Relaxed surfaces of Pd5B2 (C2/c)

Miller indices refer to the conventional cell with roughly a = 12.8 Å, b = 5.0 Å, c = 5.5 Å, beta = 97.0°. A slab's termination, or an adsorbate's site, needn't be the most stable one. Unless it was free, the lattice is the bulk crystal's, which may come from another functional.

A (100) slab with O added as an adsorbate (32 B, 1 O and 80 Pd atoms), relaxed in r2SCAN with the first 60 atoms held:
113
Lattice="-10.9834 0 0 -5.4917 -9.9209 0 0 0 27.0468" pbc="T T F"
Pd -9.666 -5.344 5.932
Pd -4.175 -5.344 5.932
Pd -12.412 -4.577 5.932
Pd -6.921 -4.577 5.932
Pd -14.306 -7.846 7.142
Pd -8.814 -7.846 7.142
Pd -11.56 -2.075 7.142
Pd -6.068 -2.075 7.142
Pd -11.596 -6.898 7.182
Pd -6.104 -6.898 7.182
B -13.542 -5.843 7.227
B -8.051 -5.843 7.227
B -10.797 -4.078 7.227
B -5.305 -4.078 7.227
Pd -8.85 -3.023 7.182
Pd -3.358 -3.023 7.182
B -10.662 -8.678 7.551
B -5.17 -8.678 7.551
B -7.916 -1.243 7.551
B -2.424 -1.243 7.551
Pd -12.398 -9.524 8.312
Pd -6.907 -9.524 8.312
Pd -9.652 -0.397 8.312
Pd -4.161 -0.397 8.312
Pd -9.588 -5.347 8.633
Pd -4.097 -5.347 8.633
Pd -12.334 -4.574 8.633
Pd -6.843 -4.574 8.633
Pd -10.422 -7.895 9.582
Pd -4.93 -7.895 9.582
Pd -13.143 -7.109 9.581
Pd -7.651 -7.109 9.581
Pd -10.397 -2.812 9.581
Pd -4.905 -2.812 9.581
Pd -7.676 -2.026 9.582
Pd -2.185 -2.026 9.582
B -9.27 -6.426 10.78
B -3.778 -6.426 10.78
B -12.016 -3.495 10.78
B -6.524 -3.495 10.78
B -12.038 -8.434 10.872
B -6.547 -8.434 10.872
B -9.293 -1.487 10.872
B -3.801 -1.487 10.872
Pd -13.934 -9.477 10.994
Pd -8.443 -9.477 10.994
Pd -11.174 -5.429 11.046
Pd -5.682 -5.429 11.046
Pd -8.428 -4.492 11.046
Pd -2.936 -4.492 11.046
Pd -11.188 -0.444 10.994
Pd -5.697 -0.444 10.994
Pd -10.407 -7.79 12.273
Pd -4.915 -7.79 12.273
Pd -13.153 -7.099 12.273
Pd -7.661 -7.099 12.273
Pd -10.407 -2.822 12.273
Pd -4.915 -2.822 12.273
Pd -7.661 -2.131 12.273
Pd -2.169 -2.131 12.273
Pd -6.871 -9.467 13.548
Pd -9.637 -5.434 13.507
Pd -4.136 -5.425 13.487
Pd -12.377 -4.493 13.498
Pd -6.885 -4.507 13.492
Pd -9.623 -0.43 13.533
Pd -4.126 -0.427 13.537
Pd -12.377 -9.47 13.557
B -14.287 -8.421 13.723
B -8.767 -8.416 13.679
B -11.519 -1.478 13.656
B -6.017 -1.471 13.659
B -11.548 -6.428 13.752
B -6.022 -6.439 13.794
B -8.79 -3.5 13.756
B -3.3 -3.495 13.769
Pd -7.624 -2.044 14.947
Pd -10.391 -7.876 14.958
Pd -4.912 -7.856 14.999
Pd -13.172 -7.098 14.968
Pd -7.663 -7.084 14.972
Pd -10.403 -2.805 14.956
Pd -4.913 -2.799 14.962
Pd -2.147 -2.033 14.956
Pd -11.227 -5.336 15.92
Pd -5.715 -5.329 15.921
Pd -8.475 -4.554 15.916
Pd -3.001 -4.586 15.907
Pd -11.169 -0.356 16.128
Pd -13.9 -9.517 16.194
Pd -8.373 -9.482 16.206
Pd -5.648 -0.372 16.196
B -10.111 -8.671 16.985
B -7.384 -1.209 16.953
B -1.886 -1.208 16.954
B -12.811 -5.828 17.326
B -7.273 -5.809 17.318
B -10.032 -4.018 17.302
B -4.514 -3.997 17.291
Pd -11.946 -7.849 17.395
Pd -14.567 -6.919 17.434
Pd -9.226 -6.87 17.361
Pd -11.959 -2.989 17.355
Pd -6.478 -2.986 17.354
Pd -9.257 -1.97 17.403
Pd -3.749 -2.007 17.393
Pd -6.502 -7.675 17.47
B -15.432 -9.393 17.596
O -15.752 -8.7 18.618
Pd -11.165 -5.31 18.597
Pd -5.615 -5.255 18.61
Pd -8.411 -4.523 18.597
Pd -2.916 -4.491 18.607

A (100) slab (32 B and 80 Pd atoms), relaxed in r2SCAN with the first 60 atoms held:
112
Lattice="-10.9834 0 0 -5.4917 -9.9209 0 0 0 27.0468" pbc="T T F"
Pd -9.666 -5.344 5.932
Pd -4.175 -5.344 5.932
Pd -12.412 -4.577 5.932
Pd -6.921 -4.577 5.932
Pd -14.306 -7.846 7.142
Pd -8.814 -7.846 7.142
Pd -11.56 -2.075 7.142
Pd -6.068 -2.075 7.142
Pd -11.596 -6.898 7.182
Pd -6.104 -6.898 7.182
B -13.542 -5.843 7.227
B -8.051 -5.843 7.227
B -10.797 -4.078 7.227
B -5.305 -4.078 7.227
Pd -8.85 -3.023 7.182
Pd -3.358 -3.023 7.182
B -10.662 -8.678 7.551
B -5.17 -8.678 7.551
B -7.916 -1.243 7.551
B -2.424 -1.243 7.551
Pd -12.398 -9.524 8.312
Pd -6.907 -9.524 8.312
Pd -9.652 -0.397 8.312
Pd -4.161 -0.397 8.312
Pd -9.588 -5.347 8.633
Pd -4.097 -5.347 8.633
Pd -12.334 -4.574 8.633
Pd -6.843 -4.574 8.633
Pd -10.422 -7.895 9.582
Pd -4.93 -7.895 9.582
Pd -13.143 -7.109 9.581
Pd -7.651 -7.109 9.581
Pd -10.397 -2.812 9.581
Pd -4.905 -2.812 9.581
Pd -7.676 -2.026 9.582
Pd -2.185 -2.026 9.582
B -9.27 -6.426 10.78
B -3.778 -6.426 10.78
B -12.016 -3.495 10.78
B -6.524 -3.495 10.78
B -12.038 -8.434 10.872
B -6.547 -8.434 10.872
B -9.293 -1.487 10.872
B -3.801 -1.487 10.872
Pd -13.934 -9.477 10.994
Pd -8.443 -9.477 10.994
Pd -11.174 -5.429 11.046
Pd -5.682 -5.429 11.046
Pd -8.428 -4.492 11.046
Pd -2.936 -4.492 11.046
Pd -11.188 -0.444 10.994
Pd -5.697 -0.444 10.994
Pd -10.407 -7.79 12.273
Pd -4.915 -7.79 12.273
Pd -13.153 -7.099 12.273
Pd -7.661 -7.099 12.273
Pd -10.407 -2.822 12.273
Pd -4.915 -2.822 12.273
Pd -7.661 -2.131 12.273
Pd -2.169 -2.131 12.273
Pd -9.633 -5.43 13.5
Pd -4.141 -5.43 13.501
Pd -12.379 -4.489 13.501
Pd -6.887 -4.489 13.501
Pd -12.364 -9.475 13.551
Pd -6.872 -9.475 13.552
Pd -9.618 -0.444 13.55
Pd -4.126 -0.445 13.55
B -14.263 -8.436 13.674
B -8.771 -8.436 13.674
B -11.517 -1.484 13.673
B -6.025 -1.484 13.673
B -11.54 -6.424 13.763
B -6.049 -6.424 13.762
B -8.795 -3.495 13.764
B -3.303 -3.495 13.764
Pd -10.388 -7.895 14.963
Pd -4.897 -7.896 14.962
Pd -13.161 -7.103 14.963
Pd -7.669 -7.103 14.963
Pd -10.415 -2.814 14.963
Pd -4.923 -2.814 14.963
Pd -7.642 -2.022 14.963
Pd -2.15 -2.022 14.963
Pd -11.218 -5.348 15.912
Pd -5.726 -5.348 15.912
Pd -8.472 -4.568 15.912
Pd -2.98 -4.568 15.912
Pd -13.898 -9.519 16.229
Pd -8.406 -9.519 16.23
Pd -11.152 -0.397 16.231
Pd -5.66 -0.397 16.23
B -15.636 -8.677 16.992
B -10.145 -8.677 16.992
B -7.4 -1.238 16.992
B -1.908 -1.238 16.992
B -12.757 -5.844 17.315
B -7.265 -5.845 17.315
B -10.011 -4.07 17.315
B -4.519 -4.071 17.315
Pd -11.995 -7.846 17.4
Pd -6.503 -7.845 17.4
Pd -14.705 -6.895 17.361
Pd -9.213 -6.896 17.362
Pd -11.959 -3.018 17.363
Pd -6.467 -3.019 17.363
Pd -9.249 -2.069 17.4
Pd -3.757 -2.07 17.4
Pd -11.142 -5.34 18.609
Pd -5.651 -5.341 18.61
Pd -8.397 -4.574 18.609
Pd -2.905 -4.574 18.609

A (100) slab with CO added as an adsorbate (32 B, 1 C, 1 O and 80 Pd atoms), relaxed in r2SCAN with the first 60 atoms held:
114
Lattice="-10.9834 0 0 -5.4917 -9.9209 0 0 0 27.0468" pbc="T T F"
Pd -9.666 -5.344 5.932
Pd -4.175 -5.344 5.932
Pd -12.412 -4.577 5.932
Pd -6.921 -4.577 5.932
Pd -14.306 -7.846 7.142
Pd -8.814 -7.846 7.142
Pd -11.56 -2.075 7.142
Pd -6.068 -2.075 7.142
Pd -11.596 -6.898 7.182
Pd -6.104 -6.898 7.182
B -13.542 -5.843 7.227
B -8.051 -5.843 7.227
B -10.797 -4.078 7.227
B -5.305 -4.078 7.227
Pd -8.85 -3.023 7.182
Pd -3.358 -3.023 7.182
B -10.662 -8.678 7.551
B -5.17 -8.678 7.551
B -7.916 -1.243 7.551
B -2.424 -1.243 7.551
Pd -12.398 -9.524 8.312
Pd -6.907 -9.524 8.312
Pd -9.652 -0.397 8.312
Pd -4.161 -0.397 8.312
Pd -9.588 -5.347 8.633
Pd -4.097 -5.347 8.633
Pd -12.334 -4.574 8.633
Pd -6.843 -4.574 8.633
Pd -10.422 -7.895 9.582
Pd -4.93 -7.895 9.582
Pd -13.143 -7.109 9.581
Pd -7.651 -7.109 9.581
Pd -10.397 -2.812 9.581
Pd -4.905 -2.812 9.581
Pd -7.676 -2.026 9.582
Pd -2.185 -2.026 9.582
B -9.27 -6.426 10.78
B -3.778 -6.426 10.78
B -12.016 -3.495 10.78
B -6.524 -3.495 10.78
B -12.038 -8.434 10.872
B -6.547 -8.434 10.872
B -9.293 -1.487 10.872
B -3.801 -1.487 10.872
Pd -13.934 -9.477 10.994
Pd -8.443 -9.477 10.994
Pd -11.174 -5.429 11.046
Pd -5.682 -5.429 11.046
Pd -8.428 -4.492 11.046
Pd -2.936 -4.492 11.046
Pd -11.188 -0.444 10.994
Pd -5.697 -0.444 10.994
Pd -10.407 -7.79 12.273
Pd -4.915 -7.79 12.273
Pd -13.153 -7.099 12.273
Pd -7.661 -7.099 12.273
Pd -10.407 -2.822 12.273
Pd -4.915 -2.822 12.273
Pd -7.661 -2.131 12.273
Pd -2.169 -2.131 12.273
Pd -6.869 -9.48 13.543
Pd -9.632 -5.429 13.502
Pd -4.136 -5.432 13.514
Pd -12.377 -4.492 13.507
Pd -6.879 -4.493 13.494
Pd -9.615 -0.448 13.549
Pd -4.121 -0.448 13.55
Pd -12.362 -9.474 13.553
B -14.262 -8.44 13.677
B -8.767 -8.44 13.675
B -11.537 -6.431 13.731
B -3.303 -3.495 13.743
B -11.514 -1.489 13.681
B -6.019 -1.484 13.671
B -6.049 -6.425 13.76
B -8.787 -3.491 13.753
Pd -10.381 -7.891 14.96
Pd -4.894 -7.891 14.961
Pd -13.147 -7.09 14.963
Pd -7.667 -7.11 14.964
Pd -10.404 -2.825 14.966
Pd -4.914 -2.827 14.96
Pd -7.628 -2.027 14.96
Pd -2.146 -2.041 14.965
Pd -5.728 -5.351 15.923
Pd -11.188 -5.338 15.934
Pd -8.443 -4.565 15.9
Pd -2.983 -4.584 15.95
Pd -13.9 -9.524 16.206
Pd -8.404 -9.52 16.226
Pd -11.154 -0.398 16.209
Pd -5.644 -0.409 16.219
B -15.643 -8.693 16.984
B -10.136 -8.678 16.988
B -7.385 -1.231 16.984
B -1.908 -1.233 16.99
B -12.77 -5.917 17.217
B -7.28 -5.852 17.331
B -9.992 -4.061 17.268
B -4.53 -4.083 17.336
Pd -11.999 -7.889 17.395
Pd -6.513 -7.848 17.395
Pd -14.718 -6.907 17.361
Pd -9.248 -6.871 17.361
Pd -11.932 -2.989 17.371
Pd -6.466 -3.022 17.367
Pd -9.234 -2.057 17.394
Pd -3.75 -2.086 17.398
Pd -5.662 -5.348 18.621
Pd -8.434 -4.569 18.602
Pd -11.224 -5.357 18.663
Pd -2.835 -4.612 18.651
C -12.405 -4.528 20.141
O -12.253 -4.12 21.211

A (100) slab with CO added as an adsorbate (32 B, 1 C, 1 O and 80 Pd atoms), relaxed in r2SCAN with the first 60 atoms held:
114
Lattice="-10.9834 0 0 -5.4917 -9.9209 0 0 0 27.0468" pbc="T T F"
Pd -9.666 -5.344 5.932
Pd -4.175 -5.344 5.932
Pd -12.412 -4.577 5.932
Pd -6.921 -4.577 5.932
Pd -14.306 -7.846 7.142
Pd -8.814 -7.846 7.142
Pd -11.56 -2.075 7.142
Pd -6.068 -2.075 7.142
Pd -11.596 -6.898 7.182
Pd -6.104 -6.898 7.182
B -13.542 -5.843 7.227
B -8.051 -5.843 7.227
B -10.797 -4.078 7.227
B -5.305 -4.078 7.227
Pd -8.85 -3.023 7.182
Pd -3.358 -3.023 7.182
B -10.662 -8.678 7.551
B -5.17 -8.678 7.551
B -7.916 -1.243 7.551
B -2.424 -1.243 7.551
Pd -12.398 -9.524 8.312
Pd -6.907 -9.524 8.312
Pd -9.652 -0.397 8.312
Pd -4.161 -0.397 8.312
Pd -9.588 -5.347 8.633
Pd -4.097 -5.347 8.633
Pd -12.334 -4.574 8.633
Pd -6.843 -4.574 8.633
Pd -10.422 -7.895 9.582
Pd -4.93 -7.895 9.582
Pd -13.143 -7.109 9.581
Pd -7.651 -7.109 9.581
Pd -10.397 -2.812 9.581
Pd -4.905 -2.812 9.581
Pd -7.676 -2.026 9.582
Pd -2.185 -2.026 9.582
B -9.27 -6.426 10.78
B -3.778 -6.426 10.78
B -12.016 -3.495 10.78
B -6.524 -3.495 10.78
B -12.038 -8.434 10.872
B -6.547 -8.434 10.872
B -9.293 -1.487 10.872
B -3.801 -1.487 10.872
Pd -13.934 -9.477 10.994
Pd -8.443 -9.477 10.994
Pd -11.174 -5.429 11.046
Pd -5.682 -5.429 11.046
Pd -8.428 -4.492 11.046
Pd -2.936 -4.492 11.046
Pd -11.188 -0.444 10.994
Pd -5.697 -0.444 10.994
Pd -10.407 -7.79 12.273
Pd -4.915 -7.79 12.273
Pd -13.153 -7.099 12.273
Pd -7.661 -7.099 12.273
Pd -10.407 -2.822 12.273
Pd -4.915 -2.822 12.273
Pd -7.661 -2.131 12.273
Pd -2.169 -2.131 12.273
Pd -12.364 -9.476 13.547
Pd -6.872 -9.483 13.543
Pd -9.628 -5.428 13.494
Pd -4.131 -5.432 13.514
Pd -12.385 -4.493 13.51
Pd -6.881 -4.489 13.504
Pd -4.127 -0.45 13.548
Pd -9.617 -0.444 13.544
B -14.261 -8.437 13.677
B -8.767 -8.441 13.671
B -3.304 -3.495 13.736
B -11.514 -1.489 13.678
B -6.023 -1.485 13.68
B -11.534 -6.43 13.757
B -6.048 -6.425 13.759
B -8.789 -3.497 13.76
Pd -10.382 -7.9 14.959
Pd -4.896 -7.896 14.962
Pd -13.152 -7.097 14.968
Pd -7.669 -7.106 14.957
Pd -10.405 -2.816 14.961
Pd -4.905 -2.832 14.968
Pd -2.146 -2.051 14.965
Pd -7.639 -2.03 14.959
Pd -11.19 -5.355 15.894
Pd -5.73 -5.361 15.913
Pd -8.465 -4.576 15.92
Pd -2.972 -4.594 15.994
Pd -13.906 -9.525 16.211
Pd -8.402 -9.525 16.207
Pd -11.156 -0.399 16.209
Pd -5.663 -0.406 16.207
B -15.645 -8.694 16.996
B -10.133 -8.692 16.98
B -7.406 -1.227 16.985
B -1.91 -1.237 16.982
B -12.742 -5.912 17.232
B -7.256 -5.847 17.344
B -10.016 -4.084 17.32
B -4.567 -4.016 17.256
Pd -11.989 -7.89 17.406
Pd -6.512 -7.854 17.392
Pd -14.699 -6.93 17.373
Pd -9.215 -6.902 17.361
Pd -11.956 -3.014 17.353
Pd -6.494 -3.017 17.355
Pd -9.253 -2.072 17.398
Pd -3.765 -2.043 17.413
Pd -11.195 -5.354 18.581
Pd -5.628 -5.312 18.597
Pd -8.417 -4.585 18.618
Pd -2.917 -4.55 18.677
C -3.149 -4.56 20.572
O -3.288 -4.622 21.703

A (100) slab with O2H added as an adsorbate (32 B, 1 H, 2 O and 80 Pd atoms), relaxed in r2SCAN with the first 60 atoms held:
115
Lattice="-10.9834 0 0 -5.4917 -9.9209 0 0 0 27.0468" pbc="T T F"
Pd -9.666 -5.344 5.932
Pd -4.175 -5.344 5.932
Pd -12.412 -4.577 5.932
Pd -6.921 -4.577 5.932
Pd -14.306 -7.846 7.142
Pd -8.814 -7.846 7.142
Pd -11.56 -2.075 7.142
Pd -6.068 -2.075 7.142
Pd -11.596 -6.898 7.182
Pd -6.104 -6.898 7.182
B -13.542 -5.843 7.227
B -8.051 -5.843 7.227
B -10.797 -4.078 7.227
B -5.305 -4.078 7.227
Pd -8.85 -3.023 7.182
Pd -3.358 -3.023 7.182
B -10.662 -8.678 7.551
B -5.17 -8.678 7.551
B -7.916 -1.243 7.551
B -2.424 -1.243 7.551
Pd -12.398 -9.524 8.312
Pd -6.907 -9.524 8.312
Pd -9.652 -0.397 8.312
Pd -4.161 -0.397 8.312
Pd -9.588 -5.347 8.633
Pd -4.097 -5.347 8.633
Pd -12.334 -4.574 8.633
Pd -6.843 -4.574 8.633
Pd -10.422 -7.895 9.582
Pd -4.93 -7.895 9.582
Pd -13.143 -7.109 9.581
Pd -7.651 -7.109 9.581
Pd -10.397 -2.812 9.581
Pd -4.905 -2.812 9.581
Pd -7.676 -2.026 9.582
Pd -2.185 -2.026 9.582
B -9.27 -6.426 10.78
B -3.778 -6.426 10.78
B -12.016 -3.495 10.78
B -6.524 -3.495 10.78
B -12.038 -8.434 10.872
B -6.547 -8.434 10.872
B -9.293 -1.487 10.872
B -3.801 -1.487 10.872
Pd -13.934 -9.477 10.994
Pd -8.443 -9.477 10.994
Pd -11.174 -5.429 11.046
Pd -5.682 -5.429 11.046
Pd -8.428 -4.492 11.046
Pd -2.936 -4.492 11.046
Pd -11.188 -0.444 10.994
Pd -5.697 -0.444 10.994
Pd -10.407 -7.79 12.273
Pd -4.915 -7.79 12.273
Pd -13.153 -7.099 12.273
Pd -7.661 -7.099 12.273
Pd -10.407 -2.822 12.273
Pd -4.915 -2.822 12.273
Pd -7.661 -2.131 12.273
Pd -2.169 -2.131 12.273
Pd -6.876 -9.472 13.542
Pd -9.631 -5.43 13.501
Pd -4.136 -5.423 13.491
Pd -12.373 -4.487 13.495
Pd -6.885 -4.498 13.496
Pd -4.13 -0.439 13.542
Pd -12.375 -9.472 13.551
Pd -9.621 -0.434 13.555
B -14.28 -8.424 13.692
B -8.77 -8.43 13.681
B -11.515 -1.48 13.653
B -6.025 -1.477 13.671
B -11.539 -6.421 13.759
B -6.03 -6.442 13.771
B -8.792 -3.498 13.773
B -3.297 -3.488 13.764
Pd -10.39 -7.886 14.963
Pd -4.911 -7.871 14.969
Pd -13.157 -7.108 14.962
Pd -7.665 -7.095 14.963
Pd -10.41 -2.786 14.967
Pd -4.918 -2.81 14.963
Pd -7.641 -2.018 14.961
Pd -2.141 -2.011 14.96
Pd -11.225 -5.337 15.911
Pd -5.717 -5.342 15.911
Pd -8.473 -4.559 15.91
Pd -2.975 -4.562 15.89
Pd -8.395 -9.5 16.218
Pd -5.652 -0.392 16.213
Pd -11.15 -0.317 16.196
Pd -13.931 -9.517 16.25
B -10.14 -8.675 16.985
B -7.394 -1.218 16.971
B -1.87 -1.213 16.964
Pd -14.7 -6.946 17.298
B -12.783 -5.879 17.297
B -7.262 -5.846 17.312
B -10.016 -4.056 17.306
B -4.52 -4.038 17.284
Pd -11.996 -7.866 17.408
Pd -6.464 -7.807 17.375
Pd -9.21 -6.893 17.359
Pd -11.951 -2.995 17.375
Pd -6.467 -3.003 17.361
Pd -9.251 -2.051 17.409
Pd -3.732 -2.05 17.392
B -15.494 -8.954 17.597
Pd -11.152 -5.341 18.591
Pd -5.63 -5.323 18.593
Pd -8.395 -4.57 18.601
Pd -2.909 -4.59 18.571
O -15.411 -9.445 18.897
H -0.706 -0.142 19.257
O -5.753 -9.24 19.537

A (100) slab with O added as an adsorbate (16 B, 1 O and 40 Pd atoms), relaxed in r2SCAN with the first 42 atoms held:
57
Lattice="5.4917 0 0 0 9.9209 0 0 0 27.0468" pbc="T T F"
Pd 1.317 4.577 5.932
Pd 4.063 5.344 5.932
Pd 2.17 2.075 7.142
Pd 4.915 7.846 7.142
Pd 4.879 3.023 7.182
B 2.933 4.078 7.227
B 0.187 5.843 7.227
Pd 2.133 6.898 7.182
B 0.322 1.243 7.551
B 3.067 8.678 7.551
Pd 4.077 0.397 8.312
Pd 1.331 9.524 8.312
Pd 1.395 4.574 8.633
Pd 4.141 5.347 8.633
Pd 0.561 2.026 9.582
Pd 3.332 2.812 9.581
Pd 0.587 7.109 9.581
Pd 3.307 7.895 9.582
B 1.714 3.495 10.78
B 4.46 6.426 10.78
B 4.437 1.487 10.872
B 1.691 8.434 10.872
Pd 2.541 0.444 10.994
Pd 5.301 4.492 11.046
Pd 2.555 5.429 11.046
Pd 5.287 9.477 10.994
Pd 0.577 2.131 12.273
Pd 3.323 2.822 12.273
Pd 0.577 7.099 12.273
Pd 3.323 7.79 12.273
Pd 1.344 4.492 13.501
Pd 4.09 5.429 13.501
Pd 4.104 0.444 13.553
Pd 1.358 9.477 13.553
B 2.209 1.487 13.674
B 4.954 8.434 13.674
B 4.932 3.495 13.767
B 2.186 6.426 13.767
Pd 0.592 2.026 14.965
Pd 3.313 2.812 14.966
Pd 0.567 7.109 14.966
Pd 3.338 7.895 14.965
Pd 5.258 4.564 15.916
Pd 2.49 5.343 15.901
Pd 5.308 9.569 16.124
Pd 2.598 0.436 16.225
B 3.613 8.731 16.951
B 3.646 4.052 17.303
B 0.95 5.939 17.265
Pd 4.5 6.941 17.347
Pd 4.548 2.216 17.442
Pd 1.867 3.005 17.395
Pd 1.729 7.998 17.42
B 1.065 0.434 17.646
O 0.748 1.166 18.639
Pd 5.337 4.666 18.583
Pd 2.557 5.437 18.577

A (100) slab with OH added as an adsorbate (16 B, 1 H, 1 O and 40 Pd atoms), relaxed in r2SCAN with the first 42 atoms held:
58
Lattice="5.4917 0 0 0 9.9209 0 0 0 27.0468" pbc="T T F"
Pd 1.317 4.577 5.932
Pd 4.063 5.344 5.932
Pd 2.17 2.075 7.142
Pd 4.915 7.846 7.142
Pd 4.879 3.023 7.182
B 2.933 4.078 7.227
B 0.187 5.843 7.227
Pd 2.133 6.898 7.182
B 0.322 1.243 7.551
B 3.067 8.678 7.551
Pd 4.077 0.397 8.312
Pd 1.331 9.524 8.312
Pd 1.395 4.574 8.633
Pd 4.141 5.347 8.633
Pd 0.561 2.026 9.582
Pd 3.332 2.812 9.581
Pd 0.587 7.109 9.581
Pd 3.307 7.895 9.582
B 1.714 3.495 10.78
B 4.46 6.426 10.78
B 4.437 1.487 10.872
B 1.691 8.434 10.872
Pd 2.541 0.444 10.994
Pd 5.301 4.492 11.046
Pd 2.555 5.429 11.046
Pd 5.287 9.477 10.994
Pd 0.577 2.131 12.273
Pd 3.323 2.822 12.273
Pd 0.577 7.099 12.273
Pd 3.323 7.79 12.273
Pd 1.344 4.492 13.501
Pd 4.09 5.429 13.501
Pd 4.104 0.444 13.553
Pd 1.358 9.477 13.553
B 2.209 1.487 13.674
B 4.954 8.434 13.674
B 4.932 3.495 13.767
B 2.186 6.426 13.767
Pd 0.592 2.026 14.965
Pd 3.313 2.812 14.966
Pd 0.567 7.109 14.966
Pd 3.338 7.895 14.965
Pd 5.251 4.584 15.899
Pd 2.51 5.361 15.907
Pd 5.3 9.531 16.247
Pd 2.592 0.323 16.252
B 0.874 1.225 16.961
B 3.7 4.056 17.281
B 0.934 5.909 17.302
Pd 4.528 7.012 17.304
Pd 4.492 2.073 17.402
Pd 1.761 3.023 17.363
Pd 1.802 7.833 17.353
B 3.735 9.049 17.691
Pd 5.316 4.635 18.571
Pd 2.592 5.361 18.577
O 3.796 9.45 18.996
H 4.564 9.101 19.464

A (100) slab (16 B and 40 Pd atoms), relaxed in r2SCAN with the first 42 atoms held:
56
Lattice="5.4917 0 0 0 9.9209 0 0 0 27.0468" pbc="T T F"
Pd 1.317 4.577 5.932
Pd 4.063 5.344 5.932
Pd 2.17 2.075 7.142
Pd 4.915 7.846 7.142
Pd 4.879 3.023 7.182
B 2.933 4.078 7.227
B 0.187 5.843 7.227
Pd 2.133 6.898 7.182
B 0.322 1.243 7.551
B 3.067 8.678 7.551
Pd 4.077 0.397 8.312
Pd 1.331 9.524 8.312
Pd 1.395 4.574 8.633
Pd 4.141 5.347 8.633
Pd 0.561 2.026 9.582
Pd 3.332 2.812 9.581
Pd 0.587 7.109 9.581
Pd 3.307 7.895 9.582
B 1.714 3.495 10.78
B 4.46 6.426 10.78
B 4.437 1.487 10.872
B 1.691 8.434 10.872
Pd 2.541 0.444 10.994
Pd 5.301 4.492 11.046
Pd 2.555 5.429 11.046
Pd 5.287 9.477 10.994
Pd 0.577 2.131 12.273
Pd 3.323 2.822 12.273
Pd 0.577 7.099 12.273
Pd 3.323 7.79 12.273
Pd 1.344 4.492 13.501
Pd 4.09 5.429 13.501
Pd 4.104 0.444 13.553
Pd 1.358 9.477 13.553
B 2.209 1.487 13.674
B 4.954 8.434 13.674
B 4.932 3.495 13.767
B 2.186 6.426 13.767
Pd 0.592 2.026 14.965
Pd 3.313 2.812 14.966
Pd 0.567 7.109 14.966
Pd 3.338 7.895 14.965
Pd 5.25 4.572 15.912
Pd 2.504 5.351 15.913
Pd 2.57 0.398 16.232
Pd 5.315 9.522 16.231
B 0.832 1.239 16.996
B 3.578 8.68 16.994
B 3.712 4.072 17.313
B 0.967 5.849 17.318
Pd 4.475 2.07 17.404
Pd 1.766 3.021 17.362
Pd 4.513 6.9 17.367
Pd 1.73 7.852 17.409
Pd 5.327 4.574 18.61
Pd 2.582 5.345 18.609

A (100) slab (16 B and 40 Pd atoms), relaxed in HSE06+D4 with the first 42 atoms held:
56
Lattice="5.4917 0 0 0 9.9209 0 0 0 27.0468" pbc="T T F"
Pd 1.317 4.577 5.932
Pd 4.063 5.344 5.932
Pd 2.17 2.075 7.142
Pd 4.915 7.846 7.142
Pd 4.879 3.023 7.182
B 2.933 4.078 7.227
B 0.187 5.843 7.227
Pd 2.133 6.898 7.182
B 0.322 1.243 7.551
B 3.067 8.678 7.551
Pd 4.077 0.397 8.312
Pd 1.331 9.524 8.312
Pd 1.395 4.574 8.633
Pd 4.141 5.347 8.633
Pd 0.561 2.026 9.582
Pd 3.332 2.812 9.581
Pd 0.587 7.109 9.581
Pd 3.307 7.895 9.582
B 1.714 3.495 10.78
B 4.46 6.426 10.78
B 4.437 1.487 10.872
B 1.691 8.434 10.872
Pd 2.541 0.444 10.994
Pd 5.301 4.492 11.046
Pd 2.555 5.429 11.046
Pd 5.287 9.477 10.994
Pd 0.577 2.131 12.273
Pd 3.323 2.822 12.273
Pd 0.577 7.099 12.273
Pd 3.323 7.79 12.273
Pd 1.344 4.492 13.501
Pd 4.09 5.429 13.501
Pd 4.104 0.444 13.553
Pd 1.358 9.477 13.553
B 2.209 1.487 13.674
B 4.954 8.434 13.674
B 4.932 3.495 13.767
B 2.186 6.426 13.767
Pd 0.592 2.026 14.965
Pd 3.313 2.812 14.966
Pd 0.567 7.109 14.966
Pd 3.338 7.895 14.965
Pd 5.228 4.571 15.847
Pd 2.483 5.35 15.847
Pd 2.55 0.39 16.164
Pd 5.296 9.531 16.164
B 0.824 1.246 16.919
B 3.57 8.675 16.919
B 3.702 4.064 17.186
B 0.956 5.857 17.186
Pd 1.768 3.007 17.316
Pd 4.514 6.914 17.316
Pd 4.479 2.055 17.363
Pd 1.733 7.866 17.363
Pd 5.307 4.565 18.505
Pd 2.561 5.356 18.505

A (100) slab with O added as an adsorbate (16 B, 1 O and 40 Pd atoms), relaxed in HSE06+D4 with the first 42 atoms held:
57
Lattice="5.4917 0 0 0 9.9209 0 0 0 27.0468" pbc="T T F"
Pd 1.317 4.577 5.932
Pd 4.063 5.344 5.932
Pd 2.17 2.075 7.142
Pd 4.915 7.846 7.142
Pd 4.879 3.023 7.182
B 2.933 4.078 7.227
B 0.187 5.843 7.227
Pd 2.133 6.898 7.182
B 0.322 1.243 7.551
B 3.067 8.678 7.551
Pd 4.077 0.397 8.312
Pd 1.331 9.524 8.312
Pd 1.395 4.574 8.633
Pd 4.141 5.347 8.633
Pd 0.561 2.026 9.582
Pd 3.332 2.812 9.581
Pd 0.587 7.109 9.581
Pd 3.307 7.895 9.582
B 1.714 3.495 10.78
B 4.46 6.426 10.78
B 4.437 1.487 10.872
B 1.691 8.434 10.872
Pd 2.541 0.444 10.994
Pd 5.301 4.492 11.046
Pd 2.555 5.429 11.046
Pd 5.287 9.477 10.994
Pd 0.577 2.131 12.273
Pd 3.323 2.822 12.273
Pd 0.577 7.099 12.273
Pd 3.323 7.79 12.273
Pd 1.344 4.492 13.501
Pd 4.09 5.429 13.501
Pd 4.104 0.444 13.553
Pd 1.358 9.477 13.553
B 2.209 1.487 13.674
B 4.954 8.434 13.674
B 4.932 3.495 13.767
B 2.186 6.426 13.767
Pd 0.592 2.026 14.965
Pd 3.313 2.812 14.966
Pd 0.567 7.109 14.966
Pd 3.338 7.895 14.965
Pd 2.473 5.346 15.847
Pd 5.238 4.576 15.866
Pd 2.587 0.424 16.136
Pd 5.29 9.57 16.074
B 3.591 8.732 16.883
B 3.626 4.035 17.187
B 0.943 5.939 17.157
Pd 4.496 6.972 17.311
Pd 4.527 2.231 17.407
Pd 1.856 3.024 17.353
Pd 1.726 8.004 17.368
B 1.066 0.53 17.521
Pd 5.326 4.692 18.502
Pd 2.543 5.45 18.492
O 0.739 1.174 18.558
